Relaxed structures from a DFT study of the bcc Mo(001) / 15.1 O atoms per nm² / bcc Mo(001) junction

They can include metastable forms and reference structures, such as a clean host or a free molecule. Learned potentials proposed many of the starting structures, and made any amorphous part.

The stack (Mo89O9), relaxed in r2SCAN under constraints:
98
Lattice="7.0454 0 0 2.8182 8.4545 0 0 0 37" pbc="T T F"
Mo 4.932 0.705 6.5
Mo 0.705 2.114 6.5
Mo 3.523 3.523 6.5
Mo 6.341 4.932 6.5
Mo 2.114 6.341 6.5
Mo 4.932 7.75 6.5
Mo 0 0 8.075
Mo 2.818 1.409 8.075
Mo 5.636 2.818 8.075
Mo 1.409 4.227 8.075
Mo 4.227 5.636 8.075
Mo 7.045 7.045 8.075
Mo 4.932 0.705 9.651
Mo 0.705 2.114 9.651
Mo 3.523 3.523 9.651
Mo 6.341 4.932 9.651
Mo 2.114 6.341 9.651
Mo 4.932 7.75 9.651
Mo 2.821 1.405 11.22
Mo 5.636 2.824 11.199
Mo 8.454 4.234 11.238
Mo 4.229 5.639 11.22
Mo 7.043 7.042 11.227
Mo 9.86 8.45 11.23
Mo 4.925 0.699 12.771
Mo 0.714 2.108 12.805
Mo 3.52 3.539 12.812
Mo 6.338 4.935 12.793
Mo 9.157 6.339 12.821
Mo 4.934 7.731 12.824
Mo 5.629 2.822 14.25
Mo 0.01 0.01 14.402
Mo 2.812 1.417 14.358
Mo 1.403 4.207 14.437
Mo 4.239 5.631 14.386
Mo 7.057 7.06 14.399
Mo 4.975 0.712 15.859
Mo 7.71 2.146 15.958
Mo 3.51 3.448 16.019
Mo 6.323 4.916 15.95
Mo 2.104 6.296 15.989
Mo 4.916 7.815 15.98
O 5.658 2.908 16.326
Mo 2.734 1.373 17.374
Mo 7.222 7.004 17.556
Mo 9.685 8.187 17.78
O 4.843 0.571 17.894
Mo 8.437 4.471 17.939
O 0.954 2.394 17.956
O 6.401 5.132 18.005
O 4.557 7.479 18.045
O 3.347 3.694 18.107
Mo 3.738 5.664 18.345
O 2.605 1.261 19.609
O 5.772 2.677 19.616
O 6.981 7.366 19.665
Mo 7.645 1.954 19.95
Mo 8.932 6.429 19.939
Mo 5.102 0.724 20.02
Mo 6.186 4.737 20.088
Mo 4.594 7.737 20.087
Mo 3.243 3.615 20.174
Mo 8.272 4.209 21.603
Mo 4.066 5.594 21.592
Mo 2.661 1.402 21.738
Mo 5.49 2.795 21.702
Mo 6.849 7.047 21.73
Mo 9.725 8.436 21.707
Mo 4.761 0.669 23.241
Mo 7.589 2.106 23.222
Mo 6.158 4.925 23.249
Mo 8.986 6.308 23.203
Mo 4.772 7.733 23.249
Mo 3.35 3.501 23.256
Mo 2.652 1.384 24.828
Mo 5.454 2.801 24.819
Mo 8.28 4.213 24.807
Mo 4.064 5.621 24.804
Mo 6.874 7.028 24.831
Mo 9.69 8.435 24.824
Mo 4.758 0.685 26.39
Mo 7.576 2.094 26.39
Mo 3.349 3.503 26.39
Mo 6.167 4.912 26.39
Mo 8.985 6.321 26.39
Mo 4.758 7.73 26.39
Mo 2.645 1.389 27.966
Mo 5.463 2.798 27.966
Mo 8.281 4.207 27.966
Mo 4.054 5.616 27.966
Mo 6.872 7.026 27.966
Mo 9.69 8.435 27.966
Mo 4.758 0.685 29.541
Mo 7.576 2.094 29.541
Mo 3.349 3.503 29.541
Mo 6.167 4.912 29.541
Mo 8.985 6.321 29.541
Mo 4.758 7.73 29.541

The stack (Mo83O9), relaxed in r2SCAN under constraints:
92
Lattice="7.0454 0 0 2.8182 8.4545 0 0 0 37" pbc="T T F"
Mo 4.932 0.705 6.5
Mo 0.705 2.114 6.5
Mo 3.523 3.523 6.5
Mo 6.341 4.932 6.5
Mo 2.114 6.341 6.5
Mo 4.932 7.75 6.5
Mo 0 0 8.075
Mo 2.818 1.409 8.075
Mo 5.636 2.818 8.075
Mo 1.409 4.227 8.075
Mo 4.227 5.636 8.075
Mo 7.045 7.045 8.075
Mo 4.932 0.705 9.651
Mo 0.705 2.114 9.651
Mo 3.523 3.523 9.651
Mo 6.341 4.932 9.651
Mo 2.114 6.341 9.651
Mo 4.932 7.75 9.651
Mo 7.043 0.002 11.22
Mo 2.812 1.416 11.217
Mo 5.651 2.826 11.199
Mo 1.41 4.231 11.204
Mo 4.228 5.634 11.193
Mo 7.041 7.038 11.186
Mo 4.935 0.707 12.815
Mo 7.739 2.119 12.823
Mo 3.525 3.55 12.83
Mo 6.346 4.929 12.823
Mo 2.134 6.334 12.791
Mo 4.923 7.731 12.815
Mo 2.82 1.418 14.332
Mo 5.62 2.782 14.327
Mo 1.429 4.234 14.307
Mo 4.231 5.66 14.286
Mo 7.068 7.063 14.27
Mo 0.008 0.012 14.36
Mo 9.127 6.386 15.904
Mo 4.686 0.743 15.996
Mo 3.538 3.3 16.033
Mo 0.998 2.108 16.163
Mo 5.053 7.953 16.158
O 4.157 5.928 16.322
O 7.115 7.169 16.347
O 0.306 0.195 16.421
O 5.519 2.614 16.447
O 1.65 4.182 16.376
O 4.656 0.567 18.119
O 3.311 3.457 18.132
O 6.442 5.078 18.089
O 2.531 6.655 18.08
Mo 2.713 1.39 18.288
Mo 4.472 5.902 18.417
Mo 0.37 0.231 18.494
Mo 8.383 4.104 18.475
Mo 6.835 7.098 18.49
Mo 6.167 2.786 18.578
Mo 5.099 0.768 20.148
Mo 2.268 6.401 20.136
Mo 0.883 2.17 20.244
Mo 3.681 3.604 20.156
Mo 6.483 4.991 20.186
Mo 5.059 7.814 20.191
Mo 0.143 0.037 21.696
Mo 3.008 1.484 21.673
Mo 5.791 2.881 21.708
Mo 1.593 4.309 21.684
Mo 4.365 5.679 21.685
Mo 7.207 7.106 21.683
Mo 5.096 0.763 23.288
Mo 0.866 2.172 23.302
Mo 3.689 3.583 23.29
Mo 6.504 4.994 23.287
Mo 2.27 6.4 23.285
Mo 5.103 7.808 23.288
Mo 0.165 0.06 24.851
Mo 2.983 1.469 24.851
Mo 5.802 2.878 24.851
Mo 1.574 4.287 24.851
Mo 4.392 5.696 24.851
Mo 7.211 7.105 24.851
Mo 5.097 0.764 26.426
Mo 0.87 2.173 26.426
Mo 3.688 3.582 26.426
Mo 6.506 4.992 26.426
Mo 2.279 6.401 26.426
Mo 5.097 7.81 26.426
Mo 0.165 0.06 28.001
Mo 2.983 1.469 28.001
Mo 5.802 2.878 28.001
Mo 1.574 4.287 28.001
Mo 4.392 5.696 28.001
Mo 7.211 7.105 28.001

The stack (Mo89O9), relaxed in r2SCAN under constraints:
98
Lattice="7.0454 0 0 2.8182 8.4545 0 0 0 37" pbc="T T F"
Mo 4.932 0.705 6.5
Mo 0.705 2.114 6.5
Mo 3.523 3.523 6.5
Mo 6.341 4.932 6.5
Mo 2.114 6.341 6.5
Mo 4.932 7.75 6.5
Mo 0 0 8.075
Mo 2.818 1.409 8.075
Mo 5.636 2.818 8.075
Mo 1.409 4.227 8.075
Mo 4.227 5.636 8.075
Mo 7.045 7.045 8.075
Mo 4.932 0.705 9.651
Mo 0.705 2.114 9.651
Mo 3.523 3.523 9.651
Mo 6.341 4.932 9.651
Mo 2.114 6.341 9.651
Mo 4.932 7.75 9.651
Mo 2.818 1.406 11.222
Mo 5.636 2.821 11.23
Mo 1.412 4.23 11.237
Mo 4.233 5.639 11.217
Mo 7.046 7.042 11.235
Mo 9.86 8.451 11.227
Mo 4.937 0.712 12.778
Mo 0.705 2.115 12.788
Mo 3.525 3.526 12.807
Mo 6.324 4.927 12.799
Mo 2.121 6.336 12.814
Mo 4.932 7.747 12.824
Mo 0.01 0.012 14.395
Mo 2.801 1.417 14.358
Mo 5.643 2.816 14.399
Mo 1.403 4.204 14.417
Mo 4.237 5.63 14.393
Mo 7.045 7.043 14.398
Mo 4.923 0.7 15.853
Mo 7.743 2.113 15.885
Mo 3.516 3.502 15.916
Mo 6.336 4.975 15.929
Mo 2.11 6.331 15.928
Mo 4.934 7.774 16.004
Mo 2.869 1.367 17.428
Mo 8.426 4.402 17.648
Mo 7.29 6.985 17.58
Mo 3.887 5.639 17.727
Mo 9.717 8.254 17.754
O 4.831 0.566 17.925
O 0.898 2.177 17.927
O 3.314 3.626 17.982
O 6.458 5.118 18.048
O 4.57 7.514 18.032
O 2.402 1.08 19.644
O 5.538 2.664 19.675
O 1.649 4.348 19.742
O 7.284 7.188 19.703
Mo 2.188 6.381 19.888
Mo 7.511 1.846 19.986
Mo 5.14 0.647 20.066
Mo 3.597 3.642 20.076
Mo 4.55 7.527 20.085
Mo 5.804 4.945 20.173
Mo 2.65 1.347 21.711
Mo 8.285 4.142 21.743
Mo 6.866 6.982 21.736
Mo 5.49 2.749 21.774
Mo 4.041 5.578 21.837
Mo 9.728 8.388 21.782
Mo 4.759 0.638 23.269
Mo 7.605 2.064 23.273
Mo 3.331 3.436 23.273
Mo 6.178 4.864 23.298
Mo 8.958 6.264 23.259
Mo 4.778 7.709 23.286
Mo 2.652 1.346 24.872
Mo 5.464 2.751 24.876
Mo 8.278 4.163 24.881
Mo 4.056 5.573 24.892
Mo 6.871 6.983 24.877
Mo 9.683 8.392 24.878
Mo 4.758 0.64 26.441
Mo 7.576 2.049 26.441
Mo 3.349 3.458 26.441
Mo 6.167 4.867 26.441
Mo 8.985 6.276 26.441
Mo 4.758 7.685 26.441
Mo 2.645 1.344 28.017
Mo 5.463 2.753 28.017
Mo 8.281 4.162 28.017
Mo 4.054 5.572 28.017
Mo 6.872 6.981 28.017
Mo 9.69 8.39 28.017
Mo 4.758 0.64 29.592
Mo 7.576 2.049 29.592
Mo 3.349 3.458 29.592
Mo 6.167 4.867 29.592
Mo 8.985 6.276 29.592
Mo 4.758 7.685 29.592

The stack (Mo84O9), relaxed in r2SCAN under constraints:
93
Lattice="7.0454 0 0 2.8182 8.4545 0 0 0 37" pbc="T T F"
Mo 4.932 0.705 6.5
Mo 0.705 2.114 6.5
Mo 3.523 3.523 6.5
Mo 6.341 4.932 6.5
Mo 2.114 6.341 6.5
Mo 4.932 7.75 6.5
Mo 0 0 8.075
Mo 2.818 1.409 8.075
Mo 5.636 2.818 8.075
Mo 1.409 4.227 8.075
Mo 4.227 5.636 8.075
Mo 7.045 7.045 8.075
Mo 4.932 0.705 9.651
Mo 0.705 2.114 9.651
Mo 3.523 3.523 9.651
Mo 6.341 4.932 9.651
Mo 2.114 6.341 9.651
Mo 4.932 7.75 9.651
Mo 0 0 11.236
Mo 2.819 1.401 11.236
Mo 5.636 2.816 11.214
Mo 1.409 4.227 11.221
Mo 4.227 5.638 11.214
Mo 7.044 7.053 11.236
Mo 4.944 0.723 12.783
Mo 0.726 2.114 12.791
Mo 3.521 3.525 12.783
Mo 6.342 4.928 12.783
Mo 9.136 6.339 12.791
Mo 4.918 7.731 12.782
Mo 5.672 2.855 14.334
Mo 8.454 4.227 14.34
Mo 4.19 5.599 14.334
Mo -0.001 -0.001 14.37
Mo 2.86 1.421 14.363
Mo 7.002 7.032 14.364
O 3.521 -0.001 15.767
Mo 5.203 0.937 16.026
Mo 0.788 2.244 15.955
Mo 3.547 3.559 15.96
Mo 6.314 4.894 15.96
Mo 9.073 6.208 15.956
Mo 4.658 7.516 16.026
O 1.514 0.646 17.35
O 8.345 7.807 17.35
O 6.368 1.747 17.392
O 2.087 3.075 17.395
O 4.93 4.226 17.41
O 7.774 5.378 17.395
O 3.493 6.706 17.392
Mo 2.617 1.688 18.753
Mo 7.242 6.764 18.752
Mo 9.861 8.453 18.758
Mo 5.593 2.881 18.886
Mo 8.452 4.226 18.927
Mo 4.265 5.57 18.886
O 6.338 8.453 19.026
Mo 4.915 0.735 20.412
Mo 7.735 2.093 20.439
Mo 2.123 6.358 20.439
Mo 4.942 7.716 20.412
Mo 3.521 3.557 20.485
Mo 6.336 4.895 20.485
Mo 2.809 1.421 22.02
Mo 5.631 2.817 22.027
Mo 8.451 4.225 22.044
Mo 4.226 5.634 22.027
Mo 7.048 7.03 22.02
Mo 9.86 8.453 21.982
Mo 4.925 0.696 23.563
Mo 7.737 2.105 23.574
Mo 3.519 3.515 23.593
Mo 6.337 4.936 23.593
Mo 2.119 6.345 23.574
Mo 4.931 7.755 23.563
Mo 2.814 1.407 25.151
Mo 5.632 2.816 25.151
Mo 8.45 4.225 25.151
Mo 4.223 5.634 25.151
Mo 7.041 7.043 25.151
Mo 9.86 8.452 25.151
Mo 4.928 0.702 26.727
Mo 7.746 2.111 26.727
Mo 3.519 3.521 26.727
Mo 6.337 4.93 26.727
Mo 9.155 6.339 26.727
Mo 4.928 7.748 26.727
Mo 2.814 1.407 28.302
Mo 5.632 2.816 28.302
Mo 8.45 4.225 28.302
Mo 4.223 5.634 28.302
Mo 7.041 7.043 28.302
Mo 9.86 8.452 28.302

The stack (Mo88O9, net moment 10.4 μB), relaxed in r2SCAN under constraints:
97
Lattice="7.0454 0 0 2.8182 8.4545 0 0 0 37" pbc="T T F"
Mo 4.932 0.705 6.5
Mo 0.705 2.114 6.5
Mo 3.523 3.523 6.5
Mo 6.341 4.932 6.5
Mo 2.114 6.341 6.5
Mo 4.932 7.75 6.5
Mo 0 0 8.075
Mo 2.818 1.409 8.075
Mo 5.636 2.818 8.075
Mo 1.409 4.227 8.075
Mo 4.227 5.636 8.075
Mo 7.045 7.045 8.075
Mo 4.932 0.705 9.651
Mo 0.705 2.114 9.651
Mo 3.523 3.523 9.651
Mo 6.341 4.932 9.651
Mo 2.114 6.341 9.651
Mo 4.932 7.75 9.651
Mo 2.812 1.413 11.206
Mo 5.634 2.823 11.232
Mo 1.41 4.229 11.241
Mo 4.229 5.634 11.238
Mo 7.049 7.041 11.23
Mo 2.825 8.45 11.202
Mo 4.929 0.707 12.799
Mo 7.747 2.127 12.793
Mo 3.511 3.535 12.807
Mo 6.341 4.934 12.835
Mo 2.123 6.33 12.808
Mo 4.936 7.739 12.791
Mo 0.004 0.002 14.265
Mo 2.825 1.411 14.285
Mo 5.634 2.801 14.415
Mo 4.217 5.635 14.447
Mo 7.053 7.065 14.418
Mo 1.427 4.215 14.462
Mo 7.592 2.125 15.947
Mo 4.937 0.653 16.05
Mo 3.528 3.463 15.969
Mo 6.345 4.95 16.018
Mo 2.147 6.389 15.96
Mo 4.997 7.756 15.955
O 6.96 0.037 16.326
O 3.004 1.352 16.337
Mo 8.186 4.329 17.719
Mo 4.511 5.56 17.721
O 4.831 0.26 17.975
O 7.595 2.375 17.976
O 3.631 3.696 18.011
O 2.068 6.164 17.998
O 5.073 7.509 17.974
Mo 7.004 6.772 18.08
Mo 5.704 3.174 18.207
O 6.975 0.021 19.607
O 2.925 1.362 19.601
Mo 4.938 0.721 19.875
Mo 6.341 4.942 19.938
Mo 7.642 2.099 20.005
Mo 4.991 7.746 20.009
Mo 3.542 3.418 20.058
Mo 9.152 6.424 20.051
Mo 5.631 2.802 21.533
Mo 1.415 4.215 21.502
Mo 4.216 5.641 21.513
Mo 7.057 7.063 21.511
Mo 7.043 0.003 21.67
Mo 2.827 1.395 21.665
Mo 4.93 0.702 23.134
Mo 6.342 4.933 23.116
Mo 7.753 2.136 23.166
Mo 3.526 3.54 23.167
Mo 2.11 6.323 23.165
Mo 4.93 7.726 23.168
Mo 2.813 1.41 24.74
Mo 5.635 2.823 24.722
Mo 1.413 4.225 24.717
Mo 4.226 5.635 24.719
Mo 7.05 7.039 24.722
Mo 2.826 8.45 24.742
Mo 4.933 0.703 26.303
Mo 0.706 2.112 26.303
Mo 3.524 3.521 26.303
Mo 6.342 4.93 26.303
Mo 2.115 6.339 26.303
Mo 4.933 7.749 26.303
Mo 2.819 1.408 27.879
Mo 5.637 2.817 27.879
Mo 1.41 4.226 27.879
Mo 4.228 5.635 27.879
Mo 7.046 7.044 27.879
Mo 2.819 8.453 27.879
Mo 4.933 0.703 29.454
Mo 0.706 2.112 29.454
Mo 3.524 3.521 29.454
Mo 6.342 4.93 29.454
Mo 2.115 6.339 29.454
Mo 4.933 7.749 29.454

The stack (Mo81O9, net moment 0.6 μB), relaxed in r2SCAN under constraints:
90
Lattice="7.0454 0 0 2.8182 8.4545 0 0 0 37" pbc="T T F"
Mo 4.932 0.705 6.5
Mo 0.705 2.114 6.5
Mo 3.523 3.523 6.5
Mo 6.341 4.932 6.5
Mo 2.114 6.341 6.5
Mo 4.932 7.75 6.5
Mo 0 0 8.075
Mo 2.818 1.409 8.075
Mo 5.636 2.818 8.075
Mo 1.409 4.227 8.075
Mo 4.227 5.636 8.075
Mo 7.045 7.045 8.075
Mo 4.932 0.705 9.651
Mo 0.705 2.114 9.651
Mo 3.523 3.523 9.651
Mo 6.341 4.932 9.651
Mo 2.114 6.341 9.651
Mo 4.932 7.75 9.651
Mo 2.82 1.413 11.234
Mo 5.652 2.825 11.187
Mo 1.41 4.229 11.194
Mo 4.226 5.631 11.196
Mo 7.031 7.037 11.192
Mo 2.818 8.452 11.237
Mo 4.932 0.704 12.831
Mo 0.708 2.123 12.835
Mo 3.516 3.518 12.817
Mo 6.338 4.933 12.81
Mo 2.126 6.333 12.817
Mo 4.929 7.753 12.807
Mo 5.616 2.791 14.267
Mo 1.432 4.224 14.268
Mo 4.202 5.665 14.277
Mo 7.055 7.073 14.29
Mo 2.819 1.381 14.448
Mo 0.015 0.009 14.473
Mo 4.918 0.688 16.014
Mo 3.503 3.402 15.982
Mo 4.923 7.671 16.044
Mo 0.836 2.112 16.132
Mo 9.151 6.53 16.064
O 5.497 2.727 16.325
O 1.595 4.235 16.34
O 3.992 5.7 16.283
O 7.13 7.194 16.324
Mo 2.549 1.369 17.922
Mo 0.06 0.158 18.09
O 5.024 0.828 18.085
O 3.382 3.295 18.055
O 9.243 6.667 18.091
O 4.83 7.835 18.083
O 6.556 4.588 18.163
Mo 5.921 2.704 18.435
Mo 1.378 3.906 18.44
Mo 0.763 2.021 20.048
Mo 2.13 6.282 20.016
Mo 5.037 0.674 20.139
Mo 3.532 3.431 20.121
Mo 4.982 7.734 20.118
Mo 6.424 4.795 20.152
Mo 4.268 5.555 21.549
Mo 2.878 8.34 21.55
Mo 2.888 1.321 21.573
Mo 5.678 2.737 21.592
Mo 1.463 4.162 21.592
Mo 7.089 6.963 21.561
Mo 4.974 0.606 23.201
Mo 0.754 2.032 23.169
Mo 3.587 3.447 23.205
Mo 6.399 4.869 23.213
Mo 2.169 6.257 23.182
Mo 4.978 7.662 23.209
Mo 2.871 1.326 24.742
Mo 5.69 2.735 24.742
Mo 1.462 4.144 24.742
Mo 4.281 5.553 24.742
Mo 7.099 6.962 24.742
Mo 2.871 8.371 24.742
Mo 4.985 0.621 26.317
Mo 0.758 2.03 26.317
Mo 3.576 3.439 26.317
Mo 6.394 4.848 26.317
Mo 2.167 6.257 26.317
Mo 4.985 7.666 26.317
Mo 2.871 1.326 27.893
Mo 5.69 2.735 27.893
Mo 1.462 4.144 27.893
Mo 4.281 5.553 27.893
Mo 7.099 6.962 27.893
Mo 2.871 8.371 27.893

The stack (Mo82O9, net moment 1.1 μB), relaxed in r2SCAN under constraints:
91
Lattice="7.0454 0 0 2.8182 8.4545 0 0 0 37" pbc="T T F"
Mo 4.932 0.705 6.5
Mo 0.705 2.114 6.5
Mo 3.523 3.523 6.5
Mo 6.341 4.932 6.5
Mo 2.114 6.341 6.5
Mo 4.932 7.75 6.5
Mo 0 0 8.075
Mo 2.818 1.409 8.075
Mo 5.636 2.818 8.075
Mo 1.409 4.227 8.075
Mo 4.227 5.636 8.075
Mo 7.045 7.045 8.075
Mo 4.932 0.705 9.651
Mo 0.705 2.114 9.651
Mo 3.523 3.523 9.651
Mo 6.341 4.932 9.651
Mo 2.114 6.341 9.651
Mo 4.932 7.75 9.651
Mo 2.809 1.416 11.221
Mo 5.635 2.826 11.239
Mo 1.417 4.233 11.244
Mo 4.231 5.636 11.207
Mo 7.047 7.042 11.219
Mo 2.824 8.451 11.199
Mo 4.934 0.714 12.813
Mo 7.75 2.122 12.799
Mo 3.511 3.535 12.796
Mo 6.345 4.923 12.843
Mo 2.124 6.332 12.799
Mo 4.932 7.733 12.797
Mo 7.052 0.024 14.27
Mo 2.836 1.404 14.343
Mo 4.221 5.655 14.291
Mo 7.079 7.058 14.355
Mo 5.623 2.817 14.454
Mo 1.422 4.205 14.487
Mo 7.565 2.172 15.947
Mo 3.517 3.325 15.939
Mo 9.075 6.381 15.986
Mo 5.211 7.796 16.024
Mo 4.984 0.536 16.128
Mo 6.327 5.06 16.119
O 4.302 5.971 16.346
O 9.852 8.437 16.315
O 3.087 1.291 16.425
Mo 8.201 4.343 17.743
O 7.642 2.373 17.985
O 3.705 3.745 18.008
O 2.116 6.171 18.039
O 5.003 0.362 18.116
O 5.175 7.556 18.1
Mo 5.746 3.131 18.225
Mo 7.119 6.84 18.201
Mo 4.551 5.617 18.431
O 2.753 1.447 19.643
Mo 0.773 2.146 20.029
Mo 3.631 3.475 20.049
Mo 6.412 4.926 20.038
Mo 4.971 0.745 20.056
Mo 2.166 6.318 20.118
Mo 5.05 7.794 20.1
Mo 0.057 0.016 21.54
Mo 7.119 7.076 21.548
Mo 5.702 2.81 21.557
Mo 1.489 4.234 21.561
Mo 4.281 5.656 21.576
Mo 2.882 1.423 21.71
Mo 5.006 0.717 23.191
Mo 0.766 2.125 23.199
Mo 3.594 3.541 23.188
Mo 6.409 4.946 23.166
Mo 2.191 6.353 23.208
Mo 5 7.756 23.204
Mo 0.069 0.012 24.748
Mo 2.888 1.421 24.748
Mo 5.706 2.83 24.748
Mo 1.478 4.239 24.748
Mo 4.297 5.648 24.748
Mo 7.115 7.058 24.748
Mo 5.001 0.717 26.323
Mo 0.774 2.126 26.323
Mo 3.592 3.535 26.323
Mo 6.41 4.944 26.323
Mo 2.183 6.353 26.323
Mo 5.001 7.762 26.323
Mo 0.069 0.012 27.899
Mo 2.888 1.421 27.899
Mo 5.706 2.83 27.899
Mo 1.478 4.239 27.899
Mo 4.297 5.648 27.899
Mo 7.115 7.058 27.899

One of the parted halves (Mo46O5), relaxed in r2SCAN with the first 18 atoms held:
51
Lattice="7.0454 0 0 2.8182 8.4545 0 0 0 37" pbc="T T F"
Mo 4.932 0.705 6.5
Mo 0.705 2.114 6.5
Mo 3.523 3.523 6.5
Mo 6.341 4.932 6.5
Mo 2.114 6.341 6.5
Mo 4.932 7.75 6.5
Mo 0 0 8.075
Mo 2.818 1.409 8.075
Mo 5.636 2.818 8.075
Mo 1.409 4.227 8.075
Mo 4.227 5.636 8.075
Mo 7.045 7.045 8.075
Mo 4.932 0.705 9.651
Mo 0.705 2.114 9.651
Mo 3.523 3.523 9.651
Mo 6.341 4.932 9.651
Mo 2.114 6.341 9.651
Mo 4.932 7.75 9.651
Mo 2.817 1.412 11.225
Mo 5.64 2.819 11.215
Mo 1.411 4.228 11.227
Mo 4.225 5.635 11.227
Mo 7.042 7.044 11.215
Mo 2.82 8.451 11.225
Mo 4.932 0.704 12.811
Mo 7.735 2.103 12.777
Mo 3.502 3.509 12.805
Mo 6.341 4.931 12.827
Mo 2.134 6.354 12.805
Mo 4.946 7.76 12.776
Mo 2.825 1.41 14.392
Mo 5.643 2.821 14.377
Mo 1.425 4.223 14.39
Mo 4.211 5.64 14.39
Mo 7.038 7.042 14.376
Mo 9.856 8.453 14.392
Mo 4.931 0.702 15.949
Mo 7.732 2.14 15.858
Mo 3.513 3.55 15.944
Mo 2.124 6.312 15.945
Mo 4.949 7.723 15.858
Mo 6.341 4.932 15.987
Mo 5.558 2.662 17.539
Mo 8.141 4.277 17.495
Mo 4.537 5.589 17.493
Mo 7.121 7.194 17.538
O 7.521 2.419 17.887
O 5.158 7.446 17.888
O 4.933 0.705 17.959
O 3.887 3.727 17.974
O 8.797 6.135 17.976

One of the parted halves (Mo42O4), relaxed in r2SCAN with the first 18 atoms held:
46
Lattice="7.0454 0 0 2.8182 8.4545 0 0 0 37" pbc="T T F"
Mo 4.933 0.703 26.303
Mo 0.706 2.112 26.303
Mo 3.524 3.521 26.303
Mo 6.342 4.93 26.303
Mo 2.115 6.339 26.303
Mo 4.933 7.749 26.303
Mo 2.819 1.408 27.879
Mo 5.637 2.817 27.879
Mo 1.41 4.226 27.879
Mo 4.228 5.635 27.879
Mo 7.046 7.044 27.879
Mo 2.819 8.453 27.879
Mo 4.933 0.703 29.454
Mo 0.706 2.112 29.454
Mo 3.524 3.521 29.454
Mo 6.342 4.93 29.454
Mo 2.115 6.339 29.454
Mo 4.933 7.749 29.454
O 1.912 2.637 18.733
O 7.947 5.806 18.734
O 6.343 8.449 18.813
Mo 3.157 3.316 19.913
Mo 6.7 5.131 19.916
O 4.927 4.226 20.013
Mo 4.827 0.61 20.075
Mo 7.687 1.962 20.08
Mo 2.17 6.485 20.08
Mo 5.044 7.838 20.074
Mo 5.64 2.806 21.482
Mo 4.222 5.646 21.485
Mo 2.805 1.411 21.634
Mo 1.409 4.225 21.6
Mo 7.061 7.038 21.634
Mo 2.818 8.452 21.608
Mo 4.952 0.721 23.187
Mo 7.725 2.105 23.171
Mo 3.532 3.527 23.163
Mo 6.332 4.923 23.162
Mo 2.139 6.345 23.172
Mo 4.913 7.73 23.188
Mo 2.821 1.412 24.728
Mo 5.633 2.824 24.707
Mo 1.41 4.226 24.711
Mo 4.232 5.628 24.707
Mo 7.044 7.039 24.727
Mo 2.819 8.453 24.745

One of the parted halves (Mo46O4), relaxed in r2SCAN with the first 18 atoms held:
50
Lattice="7.0454 0 0 2.8182 8.4545 0 0 0 37" pbc="T T F"
Mo 4.932 0.705 6.5
Mo 0.705 2.114 6.5
Mo 3.523 3.523 6.5
Mo 6.341 4.932 6.5
Mo 2.114 6.341 6.5
Mo 4.932 7.75 6.5
Mo 0 0 8.075
Mo 2.818 1.409 8.075
Mo 5.636 2.818 8.075
Mo 1.409 4.227 8.075
Mo 4.227 5.636 8.075
Mo 7.045 7.045 8.075
Mo 4.932 0.705 9.651
Mo 0.705 2.114 9.651
Mo 3.523 3.523 9.651
Mo 6.341 4.932 9.651
Mo 2.114 6.341 9.651
Mo 4.932 7.75 9.651
Mo 2.819 1.412 11.226
Mo 5.64 2.821 11.21
Mo 1.411 4.228 11.228
Mo 4.225 5.635 11.228
Mo 7.042 7.042 11.21
Mo 2.818 8.452 11.226
Mo 4.932 0.704 12.814
Mo 7.737 2.103 12.772
Mo 3.505 3.511 12.804
Mo 6.341 4.932 12.839
Mo 2.131 6.352 12.804
Mo 4.944 7.76 12.772
Mo 2.821 1.413 14.393
Mo 5.647 2.805 14.364
Mo 1.42 4.224 14.377
Mo 4.217 5.639 14.377
Mo 7.035 7.058 14.365
Mo 9.861 8.45 14.394
Mo 0.706 2.104 15.846
Mo 4.931 7.759 15.846
Mo 3.48 3.524 15.939
Mo 2.155 6.338 15.938
Mo 4.931 0.705 15.996
Mo 6.341 4.931 16.028
Mo 5.607 2.827 17.436
Mo 7.076 7.038 17.435
Mo 8.322 4.214 17.451
Mo 4.365 5.645 17.451
O 7.526 2.445 17.892
O 5.156 7.417 17.892
O 3.881 3.739 17.999
O 8.799 6.123 17.999

One of the parted halves (Mo42O5), relaxed in r2SCAN with the first 18 atoms held:
47
Lattice="7.0454 0 0 2.8182 8.4545 0 0 0 37" pbc="T T F"
Mo 4.933 0.703 26.303
Mo 0.706 2.112 26.303
Mo 3.524 3.521 26.303
Mo 6.342 4.93 26.303
Mo 2.115 6.339 26.303
Mo 4.933 7.749 26.303
Mo 2.819 1.408 27.879
Mo 5.637 2.817 27.879
Mo 1.41 4.226 27.879
Mo 4.228 5.635 27.879
Mo 7.046 7.044 27.879
Mo 2.819 8.453 27.879
Mo 4.933 0.703 29.454
Mo 0.706 2.112 29.454
Mo 3.524 3.521 29.454
Mo 6.342 4.93 29.454
Mo 2.115 6.339 29.454
Mo 4.933 7.749 29.454
O 1.851 2.741 18.727
O 7.923 5.811 18.72
O 3.477 0.082 18.77
O 6.826 0.108 19.476
Mo 4.85 0.532 19.923
Mo 3.126 3.377 19.934
Mo 6.711 5.116 19.92
Mo 0.643 1.911 19.979
O 4.93 4.218 20.028
Mo 9.213 6.508 20.06
Mo 5.017 7.84 20.113
Mo 5.643 2.791 21.496
Mo 4.243 5.63 21.498
Mo 2.782 1.435 21.618
Mo 8.455 4.248 21.622
Mo 7.043 7.052 21.599
Mo 2.825 8.431 21.691
Mo 4.942 0.727 23.154
Mo 7.724 2.123 23.156
Mo 3.53 3.526 23.17
Mo 6.326 4.927 23.169
Mo 2.138 6.332 23.175
Mo 4.921 7.737 23.195
Mo 0.004 0 24.75
Mo 2.824 1.413 24.729
Mo 5.633 2.822 24.709
Mo 1.408 4.221 24.726
Mo 4.23 5.628 24.709
Mo 7.05 7.037 24.727
